Relaxed structures: GaAs/Al0.75Ga0.25As on AlAs(001)

Each layer is strained to the substrate's lattice, and an alloy is one quasirandom cell.

A superlattice of the two layers (Al19As48Ga29), relaxed in r2SCAN:
96
Lattice="8.0115 0 0 0 8.0115 0 0 0 33.8925" pbc="T T T"
Ga 0 0 0.7
Ga 4.006 0 0.701
Ga 0 4.006 0.701
Ga 4.006 4.006 0.701
As 2.003 0 2.112
As 6.009 0 2.112
As 2.003 4.006 2.113
As 6.009 4.006 2.112
Ga 2.003 2.003 3.523
Ga 6.009 2.003 3.523
Ga 2.003 6.009 3.523
Ga 6.009 6.009 3.523
As 0 2.003 4.933
As 4.006 2.003 4.933
As 0 6.009 4.933
As 4.006 6.009 4.933
Ga 0 0 6.344
Ga 4.006 0 6.344
Ga 0 4.006 6.344
Ga 4.006 4.006 6.344
As 2.003 0 7.753
As 6.009 0 7.753
As 2.003 4.006 7.754
As 6.009 4.006 7.754
Ga 2.003 2.003 9.164
Ga 6.009 2.003 9.164
Ga 2.003 6.009 9.164
Ga 6.009 6.009 9.164
As 0 2.003 10.573
As 4.006 2.003 10.573
As 0 6.009 10.573
As 4.006 6.009 10.573
Ga 0 0 11.984
Ga 4.006 0 11.982
Ga 0 4.006 11.983
Ga 4.006 4.006 11.983
As 2.004 0 13.393
As 6.007 0 13.393
As 2.003 4.006 13.391
As 6.009 4.006 13.391
Ga 2.003 2.004 14.802
Ga 6.009 2.004 14.801
Ga 2.003 6.007 14.801
Ga 6.009 6.007 14.801
As 0 2.003 16.217
As 4.006 2 16.215
As 0 6.009 16.217
As 4.006 6.011 16.214
Al 0 0 17.625
Al 4.006 0 17.629
Al 0 4.006 17.623
Ga 4.006 4.006 17.622
As 2.003 0 19.04
As 6.008 0 19.04
As 2.001 4.006 19.041
As 6.01 4.006 19.04
Al 2.003 2.003 20.452
Al 6.009 2.003 20.453
Al 2.003 6.009 20.454
Al 6.008 6.009 20.453
As 0 2.004 21.864
As 4.006 2.003 21.863
As 4.006 6.009 21.865
As 8.01 6.008 21.866
Al 0.001 0.002 23.278
Ga 4.007 0.001 23.284
Al 0.001 4.004 23.277
Ga 4.007 4.004 23.284
As 2.001 0 24.697
As 2 4.006 24.695
As 6.012 4.008 24.695
As 6.012 8.008 24.696
Al 2.005 2.005 26.104
Ga 6.006 2.004 26.109
Al 2.005 6.007 26.108
Al 6.005 6.007 26.113
As 0.004 2.003 27.522
As 4.003 1.999 27.525
As 0 6.009 27.52
As 4.005 6.011 27.524
Al 8.01 -0.001 28.936
Ga 4.007 4.005 28.939
Al 8.01 4.006 28.933
Al 4.008 8.01 28.942
As 2.002 0.001 30.352
As 6.01 0 30.354
As 1.999 4.005 30.354
As 6.012 4.006 30.355
Al 2.004 2.003 31.767
Al 6.008 2.002 31.767
Al 2.004 6.009 31.766
Al 6.008 6.009 31.767
As 0 2.004 33.176
As 4.006 2.003 33.177
As 0 6.008 33.175
As 4.005 6.009 33.176
